Relaxed surfaces of Ga3BN4 (Cm)

Miller indices refer to the conventional cell with roughly a = 11.2 Å, b = 3.1 Å, c = 5.3 Å, beta = 117.0°. A slab's termination, or an adsorbate's site, needn't be the most stable one. Unless it was free, the lattice is the bulk crystal's, which may come from another functional.

A (71-1) slab (16 B, 48 Ga and 64 N atoms), relaxed in r2SCAN with the first 48 atoms held:
128
Lattice="9.4871 0 0 1.8458 12.0222 0 0 0 25.1051" pbc="T T F"
B 9.215 0.079 10.694
Ga 9.74 2.963 10.684
N 6.869 5.036 10.654
B 10.137 6.09 10.694
Ga 10.663 8.974 10.684
N 7.792 11.047 10.654
Ga 5.522 3.676 10.828
Ga 6.445 9.687 10.828
N 6.307 1.989 10.866
N 7.229 8 10.866
Ga 4.966 0.695 10.975
Ga 5.889 6.706 10.975
N 2.092 2.531 11.148
N 3.015 8.542 11.148
N 2.378 5.877 11.171
N 3.301 11.888 11.171
N 8.39 0.192 12.047
N 9.312 6.203 12.047
B 2.171 1.247 12.087
Ga 2.697 4.13 12.077
B 3.094 7.258 12.087
Ga 3.619 10.141 12.077
Ga 7.966 4.844 12.221
Ga 8.888 10.855 12.221
N 8.75 3.157 12.259
N 9.673 9.168 12.259
Ga 7.409 1.862 12.367
Ga 8.332 7.873 12.367
N 4.535 3.698 12.541
N 5.458 9.709 12.541
N 3.898 1.033 12.564
N 4.821 7.044 12.564
N 1.346 1.359 13.44
N 2.269 7.37 13.44
B 4.614 2.414 13.48
Ga 5.14 5.297 13.469
B 5.537 8.425 13.48
Ga 6.063 11.308 13.469
Ga 9.486 0 13.613
Ga 10.409 6.011 13.613
N 1.706 4.324 13.652
N 2.629 10.335 13.652
Ga 9.852 3.03 13.76
Ga 10.775 9.041 13.76
N 6.979 4.865 13.934
N 7.902 10.877 13.934
N 6.342 2.2 13.957
N 7.264 8.211 13.957
N 6.837 10.22 6.76
N 6.794 8.589 6.916
B 7.793 9.452 7.465
N 2.276 5.726 7.817
N 3.189 11.751 7.821
Ga 6.162 7.193 7.999
N 2.624 8.827 7.981
N 1.598 2.822 8.061
N 6.621 3.126 8.118
Ga 6.735 11.598 8.124
Ga 0.594 1.319 8.209
Ga 1.604 7.373 8.187
Ga 1.922 10.489 8.214
Ga 0.99 4.516 8.259
N 8.599 11.985 8.376
B 5.448 3.536 8.453
N 7.725 6.21 8.473
N 8.716 9.5 8.538
Ga 7.165 1.607 9.125
N 3.894 0.793 9.304
Ga 2.993 2.448 9.288
N 4.34 3.885 9.27
N 4.822 6.903 9.319
Ga 8.388 7.818 9.332
B 8.945 10.866 9.279
Ga 3.41 5.632 9.362
Ga 3.947 8.628 9.353
B 7.908 5.28 9.537
N 5.216 9.981 9.455
Ga 4.254 11.586 9.453
N 9.03 1.384 9.815
N 9.392 4.82 9.857
N 10.12 7.33 9.865
N 10.463 10.818 9.897
B 6.751 3.542 14.652
N 3.882 2.522 14.848
B 7.975 9.449 14.789
Ga 2.531 1.206 14.92
Ga 7.457 6.482 14.944
N 4.743 8.546 14.864
Ga 6.738 0.402 14.953
Ga 3.423 7.189 14.951
Ga 2.896 4.166 15.061
N 4.233 5.488 15.122
Ga 3.799 10.242 15.096
N 5.156 11.546 15.097
N 9.467 9.075 15.211
N 9.315 5.983 15.276
N 8.685 0.221 15.469
N 9.171 3.368 15.503
N 6.38 3.613 16.047
B 9.204 4.711 16.103
N 7.184 9.658 16.244
Ga 9.985 7.528 16.272
Ga 5.036 2.339 16.434
Ga 9.398 1.808 16.54
Ga 5.771 8.364 16.508
N 2.342 7.139 16.582
Ga 6.27 11.31 16.64
B 10.894 11.266 16.589
N 5.76 0.625 16.655
Ga 5.215 5.037 16.7
N 2.019 4.525 16.816
N 6.409 6.59 16.758
N 2.866 10.942 16.77
N 1.791 1.44 16.92
B 2.229 5.839 16.881
Ga 8.837 9.557 17.222
B 1.98 0.015 17.316
Ga 7.603 3.458 17.503
N 8.728 4.885 17.486
Ga 2.699 3.016 17.693
N 9.977 10.942 17.66
Ga 8.006 6.539 17.82
Ga 7.213 0.5 17.855
N 4.479 3.501 17.857
Ga 4.153 9.75 17.933
N 9.162 7.901 17.994
N 4.942 11.49 18.019
N 8.298 1.916 18.164

A (510) slab (7 B, 21 Ga and 28 N atoms), relaxed in r2SCAN with the first 21 atoms held:
56
Lattice="5.2644 0 0 -2.5246 9.0828 0 0 0 25.168" pbc="T T F"
N -0.692 4.533 10.622
Ga 0.216 2.853 10.831
N -2.161 8.308 10.839
Ga 2.052 6.704 11.166
N 2.005 3.132 11.26
Ga 2.837 1.481 11.514
N 0.114 6.956 11.554
B -0.708 5.4 11.953
N 4.572 1.981 12.283
Ga 0.216 0.301 12.492
N 3.104 5.756 12.501
Ga 2.052 4.152 12.827
N 2.005 0.58 12.921
N 0.114 4.405 13.215
Ga 0.312 8.012 13.175
B -0.708 2.848 13.614
N 2.048 8.512 13.944
N 3.104 3.204 14.162
Ga 2.955 6.832 14.153
Ga 2.052 1.601 14.489
N -0.52 7.111 14.582
N 1.696 0.857 7.533
N 0.793 4.113 7.537
B 2.077 3.709 7.624
Ga 0.111 8.364 7.618
Ga -0.261 2.54 7.698
N 1.942 8.286 7.689
N 3.31 3.433 8.053
Ga 2.823 6.833 8.332
B 1.583 0.998 8.909
N -0.662 7.056 8.869
Ga 0.211 5.358 9.074
N 0.29 1.685 9.33
Ga 4.499 0.085 9.448
N 1.999 5.693 9.542
Ga 2.912 4.078 9.905
N 2.558 0.265 9.972
B -0.68 7.905 10.412
N 0.088 2.012 14.749
Ga 0.237 5.368 14.931
B 4.721 0.539 15.186
N 2.024 5.818 15.604
N 3.253 0.74 15.719
Ga 2.914 4.118 15.908
Ga -0.364 8.303 16.05
N -2.104 9.021 16.177
N -0.561 4.484 16.496
Ga 0.261 2.643 16.796
B 1.906 6.555 16.928
N 1.993 3.126 17.212
N 0.675 7.291 17.342
Ga 3.084 1.705 17.442
Ga -0.684 6.005 17.632
N 2.944 6.766 17.907
Ga 2.406 8.667 17.862
N 4.678 1.45 18.302

A (311) slab (6 B, 18 Ga and 24 N atoms), relaxed in r2SCAN with the first 18 atoms held:
48
Lattice="6.0815 0 0 0.1015 7.1955 0 0 0 24.6986" pbc="T T F"
Ga 0.084 3.254 10.468
Ga 3.134 3.371 10.6
N 4.469 0.083 10.813
N 1.738 0.048 11.037
Ga 0.167 6.256 11.146
B 3.097 6.267 11.064
N 4.683 3.074 11.588
N 1.586 3.256 11.732
Ga 4.641 1.342 12.284
Ga 1.61 1.46 12.415
N 3.046 5.367 12.628
B 1.572 4.355 12.879
N 0.315 5.333 12.852
Ga 4.724 4.345 12.961
N 3.158 1.163 13.403
N 0.062 1.344 13.547
Ga 3.218 6.627 14.099
Ga 0.187 6.744 14.23
N 1.616 3.709 7.438
N 5.041 3.775 7.472
Ga 5.958 0.505 7.637
Ga 3.344 2.988 7.669
N 1.646 7.013 7.731
B 0.304 3.185 7.863
N 4.494 7.111 8.258
Ga 1.665 5.303 8.521
Ga 4.7 5.277 8.679
N 0.27 2.091 8.905
Ga 1.768 0.926 9.267
N 3.384 1.928 9.305
B 4.219 0.717 9.449
N 0.168 5.012 9.737
N 3.129 5.186 9.888
B 0.152 2.711 14.228
N 1.45 3.477 14.302
N 4.98 3.365 14.551
Ga 3.199 2.521 14.948
N 1.694 6.324 15.344
N 4.721 6.55 15.29
Ga 4.772 4.829 16.046
Ga 1.544 4.482 16.188
B 4.59 0.434 16.321
Ga 1.538 0.552 16.591
N 3.352 1.168 16.628
N 3.277 3.838 16.573
N 5.794 1.029 16.906
N 6.075 4.195 17.217
Ga 4.872 2.69 17.322

A (201) slab (8 B, 24 Ga and 32 N atoms), relaxed in r2SCAN with the first 24 atoms held:
64
Lattice="6.0898 0 0 1.5225 9.2314 0 0 0 25.2425" pbc="T T F"
Ga 3.045 1.96 11.534
Ga 6.09 1.96 11.534
N 1.522 5.279 11.517
N 4.567 5.279 11.517
N 1.522 0.888 11.668
N 4.567 0.888 11.668
B 1.522 6.855 11.746
B 4.567 6.855 11.746
N 3.045 7.272 12.621
N 6.09 7.272 12.621
Ga 1.522 4.096 13.101
Ga 4.567 4.096 13.101
N 3.045 2.932 13.24
N 6.09 2.932 13.24
Ga 3.045 9.156 13.272
Ga 6.09 9.156 13.272
N 3.045 0.489 14.343
N 6.09 0.489 14.343
Ga 3.045 6.402 14.36
Ga 6.09 6.402 14.36
N 1.522 5.33 14.494
N 4.567 5.33 14.494
B 3.045 2.065 14.572
B 6.09 2.065 14.572
N 1.869 8.1 7.163
N 1.39 3.027 7.599
N 4.347 2.959 7.582
Ga 2.872 4.067 7.568
Ga 3.68 8.768 7.615
Ga 5.794 0.48 7.822
Ga 5.9 3.859 7.957
Ga 1.509 6.795 8.523
N 3.016 5.618 8.633
N 6.059 5.652 8.639
Ga 4.554 6.76 8.663
N 4.269 0.777 8.783
N 1.345 0.87 8.797
B 3.955 2.176 8.779
B 1.473 2.41 9.057
N 2.974 2.8 9.789
N 6.387 2.99 9.942
Ga 2.977 8.838 10.321
Ga 6.017 8.832 10.302
Ga 3.031 4.753 10.387
Ga 6.126 4.823 10.446
N 1.471 7.657 10.389
N 4.518 7.658 10.44
N 1.527 2.444 15.419
N 4.561 2.491 15.439
N 3.042 7.448 16.045
N 6.092 7.447 16.044
Ga 1.522 4.264 16.107
Ga 4.568 8.611 16.085
Ga 1.521 8.668 16.053
Ga 4.567 4.368 16.15
N 3.026 4.979 17.028
N 6.108 4.979 17.027
B 2.682 6.363 17.038
B 6.451 6.362 17.037
Ga 1.534 1.486 17.105
Ga 4.553 1.507 17.093
N 6.083 0.64 17.544
N 3.049 0.598 17.561
N 1.522 6.718 17.814

A (71-1) slab (8 B, 24 Ga and 32 N atoms), relaxed in r2SCAN with the first 24 atoms held:
64
Lattice="6.0815 0 0 -1.4397 9.3772 0 0 0 25.5694" pbc="T T F"
N 1.485 5.599 11.119
Ga 3.098 8.752 11.148
B -0.054 8.67 11.159
Ga 3.033 4.474 11.292
N 4.581 5.506 11.331
Ga -0.017 4.377 11.439
N 1.335 1.033 11.636
N 4.686 1.258 11.613
Ga 3.013 1.612 12.541
N -0.04 7.837 12.512
B -0.138 1.53 12.551
Ga 1.508 6.712 12.685
N 3.057 7.743 12.723
Ga 4.54 6.614 12.832
N -0.189 3.27 13.028
N 3.161 3.496 13.005
N 5.957 0.698 13.904
B 4.419 3.768 13.944
Ga 1.489 3.85 13.934
N 2.972 0.604 14.116
Ga -0.016 8.95 14.078
Ga 3.015 8.852 14.224
N 4.368 5.508 14.421
N 1.636 5.733 14.398
Ga 2.198 2.241 6.757
N 2.036 4.041 7.502
N 1.547 0.987 8.302
Ga 0.447 4.549 8.338
N 4.466 0.864 8.382
Ga -0.004 0.061 8.672
B 2.747 4.492 8.675
Ga 1.525 9.226 8.735
N 0.223 6.293 8.856
N 2.842 5.939 9.038
N 0.002 3.299 9.749
N 3.031 3.362 9.743
Ga 4.609 6.496 9.69
Ga 4.557 2.197 9.83
B 1.468 6.45 9.77
Ga 1.496 2.128 9.939
N 4.778 8.384 10.245
N 1.379 8.183 10.29
N 4.406 2.955 15.281
B 2.914 6.105 15.28
Ga 0.014 6.138 15.403
Ga -0.125 1.843 15.451
N 1.427 2.903 15.509
Ga 2.915 1.733 15.626
N 3.095 7.582 15.666
N 0 8.016 15.837
Ga 4.38 4.314 16.563
N 2.793 5.239 16.724
Ga 4.368 8.445 16.859
B 0.867 8.517 16.985
N 2.457 0.601 17.088
N -0.042 0.913 17.102
Ga 1.414 3.912 17.131
N -0.121 5.072 17.134
B 1.265 1.3 17.633
Ga 2.697 6.768 17.868
N 1.137 7.662 18.131
Ga -0.309 6.551 18.325
N 1.419 2.499 18.372
N 4.24 7.46 18.536
